Relaxed structures: I4/mmm Ba3In2O6(001) on F-43m GaAs(100)

2 cells of Ba3In2O6(001) on 2 of GaAs(100), with [110] along [001]; the film is strained by −4.7% and −4.7% in the plane and +4.0% along its normal. The learned potential PET-MAD placed the film on the substrate, for up to three pairs of terminations. DFT then relaxed up to 6 Å on each side of the interface, with the rest of the substrate held and the rest of the film rigid, and the same atoms of each slab alone.

The interface (16 As, 18 Ba, 16 Ga, 12 In and 36 O atoms), relaxed in r2SCAN+rVV10:
98
Lattice="3.9949 3.9949 0 -3.9949 3.9949 0 0 0 67.2" pbc="T T F"
Ga -3.994 3.994 6.546
As -0.006 2.286 6.641
As -0.003 5.702 6.64
Ga 1.994 1.995 8.148
Ga 1.993 5.991 8.147
As -2 3.992 9.596
As 1.999 3.991 9.595
Ga 0 0 11.003
Ga 0 3.995 11.003
As 0 1.998 12.416
As 0 5.992 12.416
Ga -1.998 1.998 13.828
Ga 1.998 1.998 13.828
As -1.998 3.995 15.241
As 1.997 3.995 15.241
Ga 0 0 16.653
Ga 0 3.995 16.653
As 0 1.998 18.065
As 0 5.992 18.065
Ga -1.998 1.998 19.478
Ga 1.998 1.998 19.478
As -1.998 3.995 20.89
As 1.997 3.995 20.89
Ga 0 0.006 22.304
Ga 0 3.99 22.297
As 0.001 2.002 23.718
As 0.001 5.987 23.697
Ga -1.984 5.975 25.119
Ga 1.986 5.977 25.12
As -2.245 3.985 26.597
As 2.242 3.983 26.598
Ga -0.001 3.953 27.339
O -0.001 3.854 29.273
Ba 2.074 5.742 29.543
Ba -2.048 5.761 29.526
O 0.023 7.287 29.512
O 0.044 1.736 31.478
In 0.001 3.788 31.503
In 0.012 7.641 31.518
O 1.995 3.76 32.021
O -1.979 3.694 32.063
O -0.025 5.694 32.246
Ba -2.046 5.724 33.845
Ba 2.019 5.716 33.859
O -0.011 1.726 35.705
O -2.012 3.724 35.708
O 1.983 3.724 35.708
O -0.011 5.721 35.705
In -0.015 3.723 36.179
In -0.015 7.718 36.179
Ba -2.012 5.72 37.977
Ba 1.983 5.72 37.977
O -0.015 3.723 38.3
O -0.015 7.718 38.3
O -2.012 5.721 40.601
O 1.983 5.721 40.601
Ba -0.013 3.723 40.924
Ba -0.013 7.718 40.924
In -2.011 5.72 42.722
In 1.984 5.72 42.722
O -0.014 1.728 43.195
O -2.01 3.723 43.196
O 1.985 3.723 43.196
O -0.014 5.723 43.195
Ba -0.013 3.723 45.053
Ba -0.013 7.718 45.053
O -0.014 1.726 46.912
O -2.009 3.723 46.91
O 1.986 3.723 46.91
O -0.015 5.721 46.912
In -2.012 5.72 47.383
In 1.983 5.72 47.383
Ba -0.014 3.723 49.181
Ba -0.014 7.718 49.181
O -2.013 5.721 49.505
O 1.982 5.721 49.505
O -0.014 3.723 51.805
O -0.014 7.718 51.805
Ba -2.011 5.72 52.129
Ba 1.984 5.72 52.129
In -0.014 3.723 53.926
In -0.014 7.718 53.926
O -0.013 1.725 54.4
O -2.011 3.725 54.4
O 1.984 3.725 54.4
O -0.013 5.72 54.4
Ba -2.011 5.72 56.261
Ba 1.984 5.72 56.261
O -0.014 1.726 58.119
O -2.011 3.723 58.115
O 1.984 3.723 58.115
O -0.014 5.721 58.119
In -0.013 3.724 58.593
In -0.013 7.719 58.593
Ba -2.008 5.718 60.4
Ba 1.987 5.718 60.4
O -0.015 3.726 60.686
O -0.015 7.721 60.686

The strained slab of I4/mmm Ba3In2O6(001) alone (18 Ba, 12 In and 36 O atoms), relaxed in r2SCAN+rVV10:
66
Lattice="3.9949 3.9949 0 -3.9949 3.9949 0 0 0 44.8" pbc="T T F"
O -0.013 3.731 6.766
O -0.001 7.723 6.767
Ba 2.001 5.717 7.049
Ba -1.997 5.725 7.053
In -0.005 3.728 8.858
In 0.002 7.72 8.859
O 0.057 1.729 9.331
O -1.999 3.666 9.347
O 1.996 3.784 9.322
O -0.061 5.723 9.34
Ba -2.004 5.723 11.197
Ba 1.993 5.72 11.191
O -0.005 1.726 13.053
O -2.006 3.724 13.056
O 1.989 3.724 13.056
O -0.005 5.721 13.053
In -0.008 3.724 13.527
In -0.008 7.718 13.527
Ba -2.005 5.721 15.325
Ba 1.99 5.721 15.325
O -0.009 3.724 15.648
O -0.009 7.719 15.648
O -2.006 5.721 17.949
O 1.989 5.721 17.949
Ba -0.007 3.723 18.272
Ba -0.007 7.718 18.272
In -2.005 5.721 20.07
In 1.99 5.721 20.07
O -0.007 1.728 20.543
O -2.004 3.723 20.544
O 1.991 3.723 20.544
O -0.007 5.723 20.543
Ba -0.007 3.724 22.401
Ba -0.006 7.719 22.401
O -0.008 1.727 24.261
O -2.003 3.724 24.258
O 1.992 3.724 24.258
O -0.008 5.722 24.261
In -2.006 5.721 24.731
In 1.989 5.721 24.731
Ba -0.008 3.723 26.53
Ba -0.008 7.718 26.53
O -2.006 5.721 26.853
O 1.989 5.721 26.853
O -0.008 3.724 29.154
O -0.008 7.718 29.154
Ba -2.005 5.721 29.477
Ba 1.99 5.721 29.477
In -0.008 3.723 31.275
In -0.008 7.718 31.275
O -0.006 1.726 31.748
O -2.005 3.725 31.748
O 1.99 3.725 31.748
O -0.006 5.721 31.748
Ba -2.004 5.72 33.609
Ba 1.991 5.72 33.609
O -0.007 1.727 35.468
O -2.004 3.723 35.463
O 1.991 3.723 35.463
O -0.008 5.722 35.468
In -0.007 3.725 35.942
In -0.007 7.72 35.942
Ba -2.002 5.719 37.748
Ba 1.993 5.719 37.748
O -0.008 3.727 38.034
O -0.008 7.722 38.034

The interface (16 As, 18 Ba, 16 Ga, 12 In and 36 O atoms), relaxed in r2SCAN+rVV10:
98
Lattice="3.9949 3.9949 0 -3.9949 3.9949 0 0 0 71.68" pbc="T T F"
As 0.002 5.972 7.262
Ga -1.498 5.989 9.047
Ga 1.494 5.989 9.054
As -1.999 3.994 10.373
As 1.998 3.991 10.375
Ga 0 0.022 11.807
Ga -0.001 3.974 11.806
As 0 1.998 13.222
As 0 5.992 13.222
Ga -1.998 1.998 14.634
Ga 1.998 1.998 14.634
As -1.998 3.995 16.046
As 1.997 3.995 16.046
Ga 0 0 17.459
Ga 0 3.995 17.459
As 0 1.998 18.871
As 0 5.992 18.871
Ga -1.998 1.998 20.284
Ga 1.998 1.998 20.284
As -1.998 3.995 21.696
As 1.997 3.995 21.696
Ga 0 0 23.109
Ga 0 3.995 23.109
As -0.004 1.997 24.533
As -0.001 5.993 24.509
Ga -1.981 5.993 25.932
Ga 1.976 5.994 25.938
As -1.992 3.998 27.368
As 1.989 3.992 27.367
Ga -0.002 0.465 28.691
Ga -0.002 3.48 28.711
As -0.031 1.95 30.491
O -0.045 0.178 33.134
O -0.04 4.42 33.131
Ba -2.034 2.308 33.33
Ba 1.95 2.306 33.334
In -0.044 0.275 35.216
In -0.042 4.333 35.21
O -0.045 2.304 35.556
O -2.04 4.303 35.725
O 1.954 4.298 35.732
O -0.041 6.298 35.837
Ba -2.016 2.304 37.539
Ba 1.931 2.303 37.54
O -0.041 2.303 39.42
O -2.042 4.301 39.423
O 1.953 4.301 39.423
O -0.041 6.298 39.42
In -0.044 0.305 39.894
In -0.044 4.3 39.894
Ba -2.041 2.302 41.692
Ba 1.954 2.302 41.692
O -0.045 0.305 42.015
O -0.045 4.3 42.015
O -2.042 2.303 44.316
O 1.954 2.303 44.316
Ba -0.043 0.305 44.639
Ba -0.043 4.3 44.639
In -2.041 2.302 46.437
In 1.954 2.302 46.437
O -0.043 2.305 46.91
O -2.04 4.3 46.911
O 1.955 4.3 46.911
O -0.043 6.3 46.91
Ba -0.043 0.306 48.768
Ba -0.043 4.3 48.768
O -0.044 2.303 50.627
O -2.039 4.3 50.625
O 1.956 4.3 50.625
O -0.044 6.298 50.627
In -2.042 2.303 51.098
In 1.953 2.303 51.098
Ba -0.044 0.305 52.896
Ba -0.044 4.3 52.896
O -2.042 2.303 53.22
O 1.953 2.303 53.22
O -0.044 0.305 55.52
O -0.044 4.3 55.52
Ba -2.041 2.302 55.844
Ba 1.954 2.302 55.844
In -0.044 0.305 57.642
In -0.044 4.3 57.642
O -0.042 2.302 58.115
O -2.041 4.302 58.114
O 1.954 4.302 58.114
O -0.042 6.297 58.115
Ba -2.04 2.302 59.976
Ba 1.955 2.302 59.976
O -0.043 2.304 61.834
O -2.04 4.3 61.83
O 1.955 4.3 61.83
O -0.043 6.298 61.834
In -0.043 0.306 62.308
In -0.043 4.301 62.308
Ba -2.038 2.3 64.115
Ba 1.957 2.3 64.115
O -0.044 0.309 64.401
O -0.044 4.303 64.401
